Relaxed point defects in Sb8Se3S9 (P-1)

Each is one defect in a periodic cell, named by the atoms that it adds and removes. Nearby atoms may have rearranged, and its site needn't be the most stable one. Unless it was free, the lattice is the bulk crystal's, which may come from another functional.

One interstitial N atom (NS36Sb32Se12, charge +1), loosely relaxed in r2SCAN+rVV10:
81
Lattice="3.897 -0.0726 11.6005 7.7452 11.2952 0.0063 -7.7472 11.2939 0.0051" pbc="T T T"
Sb -4.798 7.579 0.338
Sb 2.941 7.56 0.34
Sb -0.98 18.79 0.322
Sb -0.983 7.515 0.353
S 2.913 12.643 0.519
S -4.833 12.706 0.538
Se -0.943 12.764 0.63
Se 6.785 12.777 0.653
S 0.993 6.309 1.421
S 0.999 17.595 1.398
S -2.919 6.267 1.484
S -2.906 17.567 1.48
Sb 4.757 10.89 1.648
Sb 1.003 10.843 1.74
Sb -2.965 10.926 1.693
Sb -6.752 10.805 1.79
S -4.835 9.085 2.383
S 2.918 9.1 2.375
Se 6.764 9.048 2.49
Se -0.989 9.076 2.504
Se 0.966 3.375 3.338
Se 0.976 14.74 3.366
S -2.889 14.782 3.467
S 4.817 14.807 3.511
Sb 2.91 5.205 4.093
Sb -0.955 5.303 4.15
Sb -0.997 16.541 4.103
Sb 2.938 16.594 4.08
N 7.548 11.669 4.397
S -4.719 11.931 4.384
S -0.981 11.969 4.391
S 5.991 11.603 4.53
S 2.859 12.049 4.486
S 0.975 6.985 5.224
S -2.876 7.017 5.266
S 4.848 7.041 5.28
S 0.973 18.289 5.316
Sb 1.068 1.729 5.458
Sb -2.86 13.263 5.496
Sb 0.877 13.192 5.552
Sb 4.593 13.548 5.649
Sb 2.907 9.393 6.01
Sb 6.902 8.972 6.094
Sb -0.962 9.328 6.141
Sb 2.962 20.651 6.111
S 2.908 4.266 6.376
S -0.988 15.551 6.365
S 2.867 15.62 6.362
S 6.784 15.553 6.385
S 4.964 10.604 6.933
S 8.735 10.554 7.149
S -2.874 10.588 7.237
S 0.97 10.615 7.201
Sb 4.792 5.947 7.495
Sb 0.942 6.037 7.504
Sb 4.893 17.316 7.535
Sb 0.938 17.272 7.586
S 6.787 7.734 8.211
S -0.953 7.781 8.154
Se 2.928 7.902 8.224
Se 2.901 19.128 8.287
Se 4.9 13.446 9.109
Se -2.858 13.46 9.106
S 1.01 13.432 9.233
S 8.738 13.411 9.219
Sb 2.886 11.663 9.84
Sb -0.89 11.609 9.904
Sb 6.877 11.591 9.859
Sb 10.66 11.664 9.86
S 6.82 16.262 10.12
S 2.905 4.926 10.193
S 6.817 4.951 10.153
S 2.919 16.213 10.205
Se 4.856 9.727 10.96
Se -2.876 9.752 10.959
S 8.747 9.812 11.016
S 1.001 9.851 11.05
Sb 8.708 14.929 11.246
Sb 4.871 3.693 11.27
Sb 0.958 14.918 11.28
Sb 4.896 15.021 11.256

One interstitial N atom (NS36Sb32Se12, charge +3), loosely relaxed in r2SCAN+rVV10:
81
Lattice="3.897 -0.0726 11.6005 7.7452 11.2952 0.0063 -7.7472 11.2939 0.0051" pbc="T T T"
Sb -1.185 7.661 0.213
Sb -4.894 7.564 0.296
Sb 3.086 7.59 0.272
Sb -0.929 18.781 0.326
S -4.942 13.012 0.434
Se -0.84 1.621 0.628
S 2.903 12.624 0.6
Se -1.024 12.728 0.668
N 1.428 4.62 1.44
S -2.964 6.303 1.373
S 0.965 17.555 1.443
S 1.113 6.267 1.522
S -2.863 17.598 1.472
Sb 1.017 10.954 1.695
Sb -2.891 10.684 1.812
Sb -6.736 10.763 1.827
Sb 4.753 10.871 1.762
S 2.941 9.109 2.337
S -4.875 8.993 2.422
Se -0.952 8.997 2.54
Se 6.801 9.055 2.534
Se 0.953 3.621 2.976
Se 1.038 14.676 3.309
S -2.887 14.789 3.423
S 4.869 14.802 3.427
Sb -1.008 5.322 4.044
Sb -0.915 16.47 4.08
Sb 2.911 16.524 4.098
Sb 3.047 5.347 4.186
S -0.949 11.941 4.375
S 2.988 11.933 4.393
S -4.881 12.002 4.386
S 6.942 12.094 4.384
S 1.01 6.981 5.243
S 4.876 6.983 5.273
S -2.92 7.104 5.297
S 0.989 18.227 5.256
Sb -2.877 13.27 5.417
Sb 1.003 13.125 5.495
Sb 4.928 13.311 5.452
Sb 1.04 1.408 5.916
Sb -0.894 9.271 6.149
Sb 2.927 9.393 6.1
Sb 3.072 20.445 6.086
Sb 6.737 9.172 6.161
S -0.952 15.467 6.33
S 6.812 15.559 6.256
S 2.932 4.236 6.356
S 2.953 15.536 6.359
S -2.849 10.513 7.187
S 1.003 10.618 7.23
S 4.884 10.566 7.191
S 8.716 10.529 7.255
Sb 4.831 5.917 7.521
Sb 0.959 5.987 7.504
Sb 0.971 17.175 7.483
Sb 4.906 17.256 7.506
S -0.914 7.73 8.159
S 6.796 7.693 8.151
Se 2.922 7.797 8.272
Se 2.878 19.066 8.296
Se -2.861 13.417 8.902
Se 4.896 13.457 9.111
S 1.038 13.509 9.208
S 8.742 13.422 9.306
Sb 2.948 11.708 9.836
Sb -0.907 11.788 9.826
Sb 6.845 11.624 9.898
Sb 10.632 11.629 9.901
S 6.817 16.245 10.133
S 6.745 4.925 10.226
S 2.96 16.252 10.202
S 3.004 4.889 10.348
Se 4.858 9.756 10.949
Se -2.827 9.83 10.965
S 1.018 9.648 11.14
S 8.801 9.871 11.081
Sb 4.949 3.46 11.168
Sb 0.987 14.921 11.303
Sb 8.719 14.971 11.337
Sb 4.888 15.055 11.292

One interstitial N atom (NS36Sb32Se12, charge -2, atomic moments summing to 0.7 μB), relaxed in r2SCAN+rVV10:
81
Lattice="3.897 -0.0726 11.6005 7.7452 11.2952 0.0063 -7.7472 11.2939 0.0051" pbc="T T T"
Sb -4.656 7.578 0.216
Sb 2.771 7.61 0.208
Sb -2.694 15.483 0.172
Sb 0.748 15.492 0.238
Sb -1.017 19.259 0.198
Sb -0.986 7.556 0.378
S -4.882 12.604 0.565
S 2.964 12.555 0.559
Se -0.923 12.78 0.582
Se 6.758 12.717 0.671
S 0.922 6.315 1.439
S 4.659 6.385 1.407
N -0.995 15.654 1.436
S 1.16 17.744 1.382
S -2.868 6.281 1.511
Sb -6.673 10.892 1.717
Sb 1.016 10.888 1.711
Sb 4.767 10.868 1.724
Sb -2.948 10.975 1.686
S -4.769 9.138 2.307
S 2.852 9.075 2.336
Se 6.787 9.018 2.546
Se -0.994 9.105 2.509
Se 0.957 3.377 3.346
S -2.978 14.562 3.404
Se 1.098 14.573 3.41
S 4.835 14.717 3.466
Sb -1 16.139 3.52
Sb -1.059 5.152 4.105
Sb 2.865 16.567 4.148
Sb 2.806 5.242 4.167
S 2.937 11.863 4.411
S 6.777 11.895 4.368
S -4.865 11.899 4.458
S -0.932 11.944 4.496
S 1.017 6.913 5.235
S 0.997 18.199 5.217
S -2.891 6.963 5.268
S 4.785 7.109 5.299
Sb 0.965 1.775 5.52
Sb 4.861 13.161 5.471
Sb -2.853 13.394 5.612
Sb 1.012 12.79 5.789
Sb 3.091 8.975 6.072
Sb 6.826 9.182 6.089
Sb -1.026 9.324 6.09
Sb 2.885 20.624 6.06
S 2.947 4.128 6.346
S -1.087 15.444 6.286
S 2.959 15.521 6.395
S 6.743 15.491 6.374
S 4.921 10.424 7.141
S -2.943 10.493 7.239
S 8.717 10.54 7.209
S 0.856 10.571 7.211
Sb 5.008 5.804 7.462
Sb 1 17.21 7.455
Sb 4.846 17.178 7.489
Sb 0.911 6.03 7.602
S -0.944 7.747 8.099
S 6.831 7.657 8.088
Se 2.871 19.051 8.259
Se 2.851 7.808 8.372
Se -2.878 13.493 9.095
Se 4.961 13.535 9.088
S 0.987 13.429 9.225
S 8.723 13.493 9.227
Sb 2.937 11.845 9.714
Sb -0.71 11.695 9.83
Sb 6.75 11.758 9.796
Sb 10.648 11.791 9.834
S 6.598 5.125 10.075
S 2.926 16.177 10.141
S 7.017 16.449 10.103
S 2.9 4.957 10.203
Se 4.833 9.771 10.93
Se -2.907 9.674 10.953
S 1.044 9.937 11.018
S 8.79 9.654 11.119
Sb 4.902 3.832 11.247
Sb 8.676 15.085 11.263

One interstitial N atom (NS36Sb32Se12, atomic moments summing to 0.7 μB), loosely relaxed in r2SCAN+rVV10:
81
Lattice="3.897 -0.0726 11.6005 7.7452 11.2952 0.0063 -7.7472 11.2939 0.0051" pbc="T T T"
Sb 2.942 7.633 0.306
Sb -0.797 18.531 0.262
Sb -0.916 7.552 0.4
Sb -4.632 7.677 0.403
S -4.912 12.604 0.575
S 2.959 12.696 0.627
Se 6.792 12.678 0.681
Se -0.95 12.878 0.706
S -2.901 17.463 1.294
S 1.015 6.309 1.424
S -2.808 6.295 1.542
S 1.224 17.657 1.55
Sb 4.818 10.819 1.731
Sb -2.933 11.023 1.745
Sb 1.015 10.906 1.776
Sb 0.963 22.042 1.804
S -4.763 9.135 2.434
S 2.907 9.052 2.379
Se 6.746 8.941 2.472
Se -0.964 9.129 2.534
Se 0.962 3.409 3.357
Se 0.983 14.712 3.398
S -2.948 14.761 3.446
S 4.837 14.763 3.477
Sb 2.897 5.242 4.098
Sb -1.005 5.253 4.136
Sb 2.914 16.525 4.128
Sb -1.009 16.565 4.107
S -4.858 11.916 4.447
S 2.908 11.927 4.426
S 6.759 11.949 4.427
S -0.984 11.968 4.44
S 0.928 18.272 5.201
S -2.904 7.014 5.312
S 0.954 6.986 5.252
S 4.841 7.028 5.251
Sb 0.949 1.86 5.532
Sb -2.913 13.3 5.485
Sb 4.838 13.258 5.501
Sb 0.957 13.124 5.561
Sb 2.903 9.384 6.116
Sb 2.884 20.691 6.132
Sb -0.995 9.238 6.161
Sb 6.738 9.315 6.151
S -1.027 15.498 6.32
S 2.897 4.255 6.358
S 6.743 15.511 6.38
S 2.902 15.558 6.392
S -2.921 10.538 7.244
S 0.945 10.59 7.214
S 8.68 10.605 7.246
S 4.828 10.588 7.258
Sb 0.934 6.016 7.519
Sb 4.827 5.977 7.476
Sb 4.828 17.223 7.517
Sb 0.89 17.335 7.481
S -0.969 7.744 8.185
S 6.752 7.766 8.159
Se 2.878 7.827 8.282
Se 2.828 19.077 8.296
Se -2.894 13.381 9.132
S 0.868 13.368 9.247
S 8.78 13.423 9.29
Se 4.895 13.647 9.253
S 2.497 15.907 9.818
Sb -0.908 11.495 9.939
Sb 10.631 11.617 9.877
Sb 2.939 11.851 9.888
Sb 6.858 11.674 9.966
S 6.642 4.923 10.086
S 2.917 4.935 10.179
S 6.993 16.301 10.201
N 3.555 16.519 10.899
Se -2.875 9.663 10.992
Se 4.857 9.818 10.987
S 8.697 9.822 11.051
S 1.044 9.91 11.109
Sb 4.799 3.68 11.254
Sb 0.678 14.922 11.283
Sb 8.803 14.939 11.317
Sb 5.128 15.25 11.502

One interstitial N atom (NS36Sb32Se12, charge +2, atomic moments summing to 0.7 μB), loosely relaxed in r2SCAN+rVV10:
81
Lattice="3.897 -0.0726 11.6005 7.7452 11.2952 0.0063 -7.7472 11.2939 0.0051" pbc="T T T"
Sb -4.867 7.592 0.313
Sb -1.14 7.643 0.257
Sb 3.086 7.628 0.29
Sb -0.934 18.798 0.351
S -4.845 12.795 0.469
S 2.902 12.629 0.588
Se 6.824 12.798 0.646
Se -0.985 12.736 0.661
S -2.955 6.292 1.39
S 0.979 17.563 1.436
N 1.344 4.73 1.47
S -2.867 17.597 1.477
S 1.093 6.385 1.599
Sb -2.93 10.804 1.75
Sb 1.03 10.899 1.724
Sb 4.792 10.923 1.73
Sb -6.735 10.817 1.773
S 2.936 9.106 2.349
S -4.858 9.04 2.396
Se -0.977 9.034 2.519
Se 6.796 9.079 2.518
Se 0.987 3.675 3.025
Se 1.026 14.678 3.331
S -2.896 14.774 3.426
S 4.881 14.796 3.423
Sb -1.002 5.338 4.073
Sb -0.936 16.476 4.087
Sb 2.917 16.513 4.092
Sb 3.042 5.328 4.173
S -0.944 11.944 4.383
S 2.984 11.937 4.402
S -4.889 11.99 4.384
S 6.927 12.073 4.375
S 1.013 6.974 5.25
S 4.9 7.011 5.298
S -2.916 7.1 5.303
S 0.989 18.215 5.26
Sb -2.882 13.256 5.439
Sb 4.925 13.313 5.449
Sb 1.005 13.112 5.514
Sb 1.026 1.4 5.901
Sb 6.729 9.147 6.146
Sb -0.895 9.268 6.128
Sb 2.933 9.387 6.087
Sb 3.06 20.443 6.062
S -0.965 15.459 6.333
S 6.8 15.56 6.275
S 2.945 4.25 6.365
S 2.962 15.53 6.355
S -2.854 10.501 7.152
S 4.886 10.549 7.189
S 8.718 10.529 7.236
S 1.007 10.612 7.214
Sb 4.845 5.914 7.523
Sb 0.968 5.992 7.518
Sb 0.972 17.188 7.503
Sb 4.924 17.247 7.511
S -0.915 7.742 8.153
S 6.82 7.701 8.165
Se 2.918 7.8 8.261
Se 2.88 19.07 8.282
Se -2.849 13.363 8.892
Se 4.895 13.447 9.11
S 1.018 13.486 9.215
S 8.753 13.416 9.286
Sb -0.887 11.698 9.825
Sb 2.937 11.701 9.841
Sb 6.861 11.609 9.907
Sb 10.645 11.63 9.867
S 6.813 16.238 10.116
S 6.765 4.947 10.229
S 2.94 16.232 10.209
S 2.966 4.92 10.302
Se -2.849 9.785 10.946
Se 4.861 9.74 10.956
S 1.031 9.679 11.124
S 8.764 9.834 11.081
Sb 4.924 3.519 11.185
Sb 0.974 14.919 11.3
Sb 4.89 15.044 11.282
Sb 8.721 14.987 11.307

One interstitial B atom (BS36Sb32Se12, charge +3), loosely relaxed in r2SCAN+rVV10:
81
Lattice="3.897 -0.0726 11.6005 7.7452 11.2952 0.0063 -7.7472 11.2939 0.0051" pbc="T T T"
Sb -0.879 7.418 0.331
Sb -4.739 7.573 0.339
Sb 3.041 7.601 0.33
Sb -0.897 18.843 0.315
Se -0.879 12.73 0.649
S 3.01 12.652 0.553
Se 6.904 12.727 0.673
S -4.787 12.897 1.027
S 1.086 6.254 1.4
S -2.846 17.546 1.42
S 1.037 17.573 1.394
S -2.807 6.213 1.462
Sb -2.746 10.687 1.748
Sb 1.131 10.864 1.73
Sb 4.896 10.891 1.725
Sb -6.666 10.761 1.783
S -4.723 9.005 2.412
S 2.985 9.078 2.391
Se -0.836 8.981 2.524
Se 6.81 9.009 2.535
B -4.312 13.215 2.747
S -3.112 14.494 3.235
Se 0.877 3.495 3.289
Se 0.933 14.725 3.312
S 4.775 14.734 3.445
Sb -1.135 5.238 4.036
Sb -0.73 16.698 4.004
S -4.787 12.075 4.137
Sb 2.973 16.506 4.054
Sb 2.667 5.422 4.157
S 2.77 11.946 4.43
S -0.986 11.95 4.436
S 6.682 12.014 4.474
S 0.892 6.963 5.216
S 0.9 18.218 5.186
S -2.948 6.92 5.271
S 4.623 7.261 5.334
Sb 0.714 2.152 5.533
Sb 0.894 13.202 5.546
Sb 4.688 13.214 5.515
Sb -2.882 13.272 5.482
Sb 3.045 9.133 6.11
Sb 6.81 9.349 6.112
Sb 2.821 20.541 6.105
Sb -1.097 9.352 6.193
S -1.208 15.598 6.172
S 2.866 4.3 6.344
S 6.755 15.397 6.289
S 2.845 15.527 6.331
S -3.085 10.585 7.132
S 4.854 10.514 7.178
S 8.749 10.61 7.171
Sb 0.817 5.978 7.536
Sb 4.701 6.016 7.523
S 0.569 10.735 7.454
Sb 0.756 17.205 7.509
Sb 4.676 17.191 7.53
S -1.091 7.696 8.127
S 6.764 7.735 8.107
Se 2.757 19.011 8.244
Se 2.737 7.827 8.366
Se -2.728 13.438 9.062
Se 5.022 13.424 9.079
S 8.867 13.394 9.226
S 1.115 13.414 9.279
Sb -0.525 11.528 9.62
Sb 3.089 0.385 9.854
Sb 3.125 11.645 9.871
Sb 7.026 11.569 9.906
S 6.898 16.219 10.135
S -0.84 16.251 10.123
S 2.994 4.915 10.167
S 2.992 16.177 10.168
Se 4.964 9.74 10.945
Se -2.752 9.709 10.996
S 1.084 9.801 11.03
S 8.83 9.795 11.091
Sb 4.966 3.699 11.221
Sb 8.787 14.91 11.252
Sb 1.038 15.007 11.331
Sb 4.958 14.962 11.253

One interstitial B atom (BS36Sb32Se12, charge +1), loosely relaxed in r2SCAN+rVV10:
81
Lattice="3.897 -0.0726 11.6005 7.7452 11.2952 0.0063 -7.7472 11.2939 0.0051" pbc="T T T"
Sb 2.923 7.616 0.248
Sb -1.102 7.634 0.254
Sb -0.914 18.952 0.312
Sb -4.851 7.604 0.361
S 2.866 12.662 0.555
Se -1.073 12.767 0.696
Se 6.777 12.761 0.709
S -4.843 12.797 1.135
S 1.009 6.309 1.341
S -2.939 6.279 1.419
S -2.934 17.576 1.366
S 0.92 17.592 1.449
Sb 1.043 10.873 1.708
Sb 4.814 10.877 1.727
Sb -2.865 10.648 1.842
Sb -6.703 10.873 1.816
S 2.876 9.079 2.324
Se -0.873 8.937 2.545
S -4.878 9.017 2.46
Se 6.682 9.019 2.542
B -4.459 13.288 2.847
S -3.254 14.612 3.13
Se 0.882 3.503 3.338
Se 1.099 14.656 3.371
S 4.894 14.764 3.44
Sb 2.958 5.217 4.041
Sb 3.002 16.44 4.038
Sb -1.021 5.323 4.088
Sb -0.76 16.579 4.124
S -4.921 12.101 4.223
S 3.061 11.865 4.326
S -0.794 11.929 4.407
S 6.769 11.969 4.388
S 4.902 6.953 5.2
S 0.933 18.164 5.173
S 0.972 7.028 5.268
S -2.882 7.08 5.311
Sb 0.935 1.932 5.486
Sb 1.142 12.959 5.545
Sb 4.883 13.21 5.465
Sb 3.065 9.288 6.042
Sb -0.829 8.979 6.052
Sb 6.8 9.304 6.125
Sb 2.83 20.523 6.06
S 2.905 4.263 6.322
Sb -2.286 12.78 6.251
S -0.944 15.448 6.308
S 6.774 15.548 6.324
S 2.974 15.583 6.359
S -2.967 10.439 7.131
S 1.093 10.502 7.097
S 8.736 10.637 7.131
S 4.912 10.554 7.228
Sb 4.877 5.921 7.44
Sb 1.045 5.902 7.497
Sb 0.928 17.16 7.49
Sb 4.889 17.226 7.513
S 6.817 7.703 8.087
S -0.912 7.719 8.169
Se 2.954 7.771 8.233
Se 2.823 19.076 8.224
Sb -0.889 12.042 8.828
Se 4.812 13.432 9.129
S 1.007 13.633 9.141
Se -2.999 13.589 9.18
S 8.73 13.391 9.264
Sb 6.838 11.626 9.892
Sb 2.784 11.752 9.897
Sb 10.697 11.601 9.955
S 6.757 5.02 10.139
S 6.759 16.212 10.142
S 2.874 4.909 10.196
S 2.895 16.231 10.201
Se 4.794 9.77 10.932
Se -2.799 9.801 11.022
S 8.748 9.835 11.061
S 0.982 9.647 11.198
Sb 8.67 14.915 11.272
Sb 4.837 15.009 11.308
Sb 4.857 3.951 11.438
Sb 0.924 15.168 11.422

One interstitial B atom (BS36Sb32Se12, charge +2, atomic moments summing to 0.5 μB), loosely relaxed in r2SCAN+rVV10:
81
Lattice="3.897 -0.0726 11.6005 7.7452 11.2952 0.0063 -7.7472 11.2939 0.0051" pbc="T T T"
Sb 2.933 7.58 0.329
Sb -0.996 18.813 0.319
Sb -0.993 7.515 0.4
Sb -4.816 7.572 0.351
S -4.854 12.686 0.545
S 2.89 12.658 0.563
Se 6.774 12.773 0.64
Se -0.971 12.924 1.024
S 0.997 6.288 1.421
S 0.979 17.594 1.401
S -2.946 6.253 1.514
S -2.916 17.559 1.452
Sb -6.749 10.822 1.746
Sb -2.992 10.923 1.711
Sb 4.774 10.897 1.711
Sb 1.014 10.832 1.771
S -4.865 9.079 2.386
S 2.914 9.071 2.385
Se -1.002 9.076 2.536
Se 6.753 9.052 2.496
B -1.007 13.574 3.012
Se 1.018 3.367 3.323
Se 0.8 14.644 3.316
S -2.603 14.566 3.357
S 4.844 14.723 3.46
Sb -0.976 5.099 4.002
Sb 2.77 5.381 4.113
Sb 3.098 16.632 4.145
Sb -0.928 16.789 4.193
S -0.924 12.13 4.266
S 6.785 11.93 4.428
S -4.841 11.964 4.461
S 2.946 11.974 4.458
S -2.913 6.91 5.2
S 1.023 6.883 5.177
S 0.994 18.271 5.237
S 4.846 7.053 5.269
Sb 4.893 13.23 5.536
Sb -2.983 13.324 5.549
Sb 0.94 1.86 5.56
Sb 1.091 13.251 5.598
Sb -0.982 9.2 6.099
Sb 6.789 9.313 6.098
Sb 2.91 9.401 6.081
Sb 2.913 20.716 6.061
S 3.015 4.163 6.25
S 2.869 15.458 6.313
S 6.78 15.486 6.31
S -0.972 15.604 6.362
S -2.814 10.573 7.122
S 0.873 10.594 7.125
S 4.851 10.538 7.231
S 8.729 10.58 7.221
Sb 0.973 5.916 7.512
Sb 4.897 6.004 7.522
Sb 4.844 17.189 7.503
Sb 0.922 17.296 7.544
S -0.952 7.636 8.065
S 6.8 7.751 8.136
Se 2.829 7.811 8.237
Se 2.949 19.105 8.215
Se -2.87 13.438 9.071
Se 4.87 13.452 9.12
S 1.016 13.423 9.247
S 8.718 13.412 9.227
Sb 2.888 11.648 9.607
Sb -0.858 11.6 9.911
Sb 6.828 11.594 9.918
Sb 10.624 11.666 9.858
S 6.816 4.955 10.111
S 6.801 16.253 10.125
S 2.881 4.927 10.195
S 2.908 16.217 10.21
Se -2.884 9.742 10.95
Se 4.806 9.769 10.98
S 8.734 9.829 11.065
S 1.031 9.897 11.063
Sb 4.87 3.695 11.212
Sb 8.696 14.914 11.255
Sb 0.962 14.951 11.297
Sb 4.869 15.02 11.293

One interstitial Ag atom (AgS36Sb32Se12, charge +1), relaxed in r2SCAN+rVV10:
81
Lattice="3.897 -0.0726 11.6005 7.7452 11.2952 0.0063 -7.7472 11.2939 0.0051" pbc="T T T"
Sb 2.935 7.488 0.165
Sb -0.984 7.537 0.328
Sb -4.806 7.583 0.331
Sb -0.993 18.834 0.329
S 2.902 12.726 0.548
S -4.848 12.667 0.574
Se 6.805 12.79 0.632
Se -0.984 12.79 0.665
S 1.024 6.314 1.359
S 4.792 6.285 1.424
S 0.974 17.618 1.406
S -2.905 6.281 1.465
Sb -2.99 10.908 1.724
Sb 0.946 10.903 1.738
Sb 4.834 10.986 1.674
Sb -6.737 10.839 1.754
S 2.913 9.155 2.148
S -4.846 9.088 2.376
Se -0.972 9.07 2.506
Se 6.729 9.078 2.497
Se 0.96 3.264 3.322
Se 1.03 14.679 3.346
S -2.867 14.596 3.419
S 4.84 14.743 3.452
Sb 2.968 4.838 3.952
Sb -0.993 5.239 4.105
Ag 2.918 7.787 4.124
Sb -0.909 16.535 4.102
Sb 2.955 16.518 4.083
S -4.826 11.861 4.431
S -0.931 11.932 4.432
S 6.766 11.936 4.43
S 2.921 11.925 4.505
S 0.952 18.22 5.216
S -2.858 6.985 5.254
S 0.816 6.999 5.272
S 5.029 7.048 5.283
Sb -2.874 13.131 5.526
Sb 4.883 13.294 5.509
Sb 0.969 1.745 5.577
Sb 0.957 13.207 5.56
Sb 6.771 9.222 6.148
Sb 2.915 20.665 6.101
Sb -0.964 9.216 6.159
S 2.922 4.236 6.326
Sb 2.907 9.626 6.254
S -0.987 15.476 6.319
S 6.786 15.487 6.337
S 2.927 15.538 6.352
S -2.916 10.554 7.218
S 8.74 10.592 7.225
S 0.896 10.64 7.327
S 4.929 10.603 7.315
Sb 0.951 5.999 7.52
Sb 4.838 5.978 7.494
Sb 0.945 17.237 7.496
Sb 4.86 17.239 7.506
S -0.972 7.732 8.191
S 6.81 7.724 8.165
Se 2.879 19.068 8.25
Se 2.893 7.811 8.271
Se -2.842 13.459 9.097
Se 4.875 13.481 9.114
S 8.743 13.442 9.229
S 0.979 13.445 9.251
Sb 10.635 11.67 9.836
Sb -0.885 11.625 9.912
Sb 6.856 11.648 9.904
Sb 2.894 11.691 9.872
S 6.814 4.961 10.116
S 6.81 16.26 10.149
S 2.91 4.925 10.191
S 2.904 16.226 10.205
Se -2.891 9.748 10.959
Se 4.84 9.799 10.951
S 8.765 9.905 11.031
S 1.003 9.847 11.076
Sb 4.869 3.715 11.249
Sb 8.705 14.944 11.271
Sb 0.968 14.956 11.275
Sb 4.884 15.02 11.279

One interstitial Ag atom (AgS36Sb32Se12, charge +3), loosely relaxed in r2SCAN+rVV10:
81
Lattice="3.897 -0.0726 11.6005 7.7452 11.2952 0.0063 -7.7472 11.2939 0.0051" pbc="T T T"
Sb -4.964 7.964 0.196
Sb -1.008 18.825 0.237
Sb 3.059 7.617 0.352
S -4.912 12.762 0.493
S 2.909 12.817 0.496
Se 6.736 12.779 0.616
Se -1.06 12.858 0.66
S 0.963 17.704 1.288
S 1.062 6.347 1.415
S -2.861 17.493 1.399
S -2.471 6.967 1.704
Sb -3.188 10.992 1.728
Sb 0.988 11.579 1.709
Sb 4.782 10.822 1.776
Sb -6.904 10.923 1.763
S -5.008 9.184 2.364
S 3.138 8.91 2.509
Se 6.727 9.06 2.475
Ag 0.721 8.746 2.706
Se -1.774 8.794 2.844
Se 1.042 3.362 3.306
Se 1.041 14.641 3.282
S -2.872 14.736 3.394
S 4.888 14.741 3.412
Sb -0.914 5.16 4.133
Sb 2.992 5.186 4.082
Sb -0.942 16.536 4.101
Sb 2.982 16.475 4.101
S -0.935 11.831 4.301
S -4.799 11.868 4.378
S 2.963 11.852 4.424
S 6.818 11.908 4.395
S 1.012 6.915 5.246
S 4.915 6.94 5.241
S 0.995 18.224 5.213
S -2.868 6.902 5.324
Sb -2.851 13.198 5.38
Sb 1.004 1.824 5.484
Sb 0.986 13.086 5.466
Sb 4.89 13.231 5.452
Sb 2.947 9.339 6.133
Sb 2.962 20.615 6.118
Sb -0.963 9.163 6.218
Sb 6.822 9.235 6.182
S 2.975 4.181 6.333
S -0.94 15.447 6.307
S 2.926 15.453 6.331
S 6.818 15.416 6.367
S -2.858 10.529 7.225
S 0.975 10.54 7.223
S 8.765 10.566 7.227
S 4.888 10.545 7.252
Sb 0.98 5.894 7.492
Sb 4.907 5.873 7.459
Sb 0.972 17.242 7.474
Sb 4.848 17.168 7.544
S -0.948 7.635 8.212
S 6.824 7.685 8.16
Se 2.931 7.728 8.257
Se 2.916 19.049 8.269
Se -2.922 13.51 9.051
Se 4.856 13.503 9.121
S 1.003 13.451 9.233
S 8.708 13.523 9.244
Sb -0.826 11.675 9.823
Sb 2.911 11.757 9.796
Sb 10.533 11.775 9.78
Sb 6.713 11.546 9.868
S 2.887 16.258 10.129
S 6.799 4.948 10.153
S 6.834 16.26 10.23
S 2.878 4.961 10.312
Se -2.914 9.742 10.947
S 0.918 9.932 11.076
S 8.693 9.892 11.065
Se 4.878 9.962 11.145
Sb 4.964 3.546 11.302
Sb 8.592 14.835 11.339
Sb 0.95 15.085 11.288
Sb 4.835 15.156 11.313
Sb 3.173 7.155 11.496

One interstitial Ag atom (AgS36Sb32Se12, charge -1), relaxed in r2SCAN+rVV10:
81
Lattice="3.897 -0.0726 11.6005 7.7452 11.2952 0.0063 -7.7472 11.2939 0.0051" pbc="T T T"
Sb -1.053 7.437 0.344
Sb -4.938 7.478 0.329
S -4.874 12.698 0.524
S 2.849 12.901 0.512
Se -1.037 12.832 0.646
Se 6.759 12.915 0.615
S 0.492 5.938 1.513
S -3.006 6.337 1.472
S -2.816 17.317 1.529
S 1.03 17.525 1.464
Ag 2.628 7.099 1.699
Sb -3.054 10.939 1.679
Sb 0.976 10.851 1.839
Sb 4.745 10.877 1.802
Sb 0.863 22.034 1.773
Se 6.611 9.048 2.431
S -4.943 9.11 2.355
Se -0.988 9.088 2.493
S 2.878 9.333 2.642
Se 0.997 3.419 3.434
Se 0.954 14.715 3.395
S 4.906 14.758 3.427
S -2.913 14.781 3.537
Sb -0.95 5.225 4.1
Sb -1.038 16.57 4.103
Sb 2.831 16.591 4.052
Sb 2.961 5.293 4.231
S -4.797 11.979 4.42
S -0.965 11.969 4.422
S 6.896 11.976 4.483
S 2.905 12.061 4.563
S 1.026 18.227 5.191
S 1.009 7.011 5.287
S 4.851 7.004 5.301
S -2.923 7.11 5.291
Sb -2.865 13.218 5.529
Sb 1.063 1.896 5.621
Sb 0.929 13.206 5.607
Sb 4.742 13.547 5.583
Sb 6.81 9.791 5.843
Sb -0.96 9.284 6.114
Sb 2.944 9.426 6.115
Sb 2.934 20.618 6.07
S 2.984 15.474 6.302
S -0.993 15.561 6.383
S 6.78 15.553 6.421
S 2.913 4.276 6.483
S -2.894 10.558 7.178
S 0.962 10.605 7.225
S 4.915 10.623 7.238
S 8.721 10.651 7.23
Sb 4.85 5.948 7.541
Sb 0.933 17.293 7.487
Sb 4.914 17.332 7.507
Sb 0.974 6.049 7.563
S 6.872 7.71 8.111
S -0.962 7.797 8.168
Se 2.926 7.871 8.296
Se 2.875 19.149 8.251
Se -2.875 13.479 9.077
Se 4.78 13.539 9.113
S 0.972 13.395 9.226
S 8.699 13.515 9.203
Sb -0.95 11.573 9.889
Sb 2.905 11.641 9.882
Sb 6.787 11.714 9.918
Sb 10.608 11.727 9.858
S -0.914 16.167 10.016
S 2.867 4.938 10.159
S 2.84 16.189 10.197
S 6.748 16.292 10.16
Sb 7.413 7.252 10.647
Se -2.989 9.81 10.916
S 0.957 9.889 11.038
Se 4.895 9.855 11.014
S 8.663 10.034 11.057
Sb 4.738 3.696 11.302
Sb 0.916 14.747 11.327
Sb 8.645 14.902 11.271
Sb 4.892 15.025 11.354
Sb 2.55 18.39 11.562
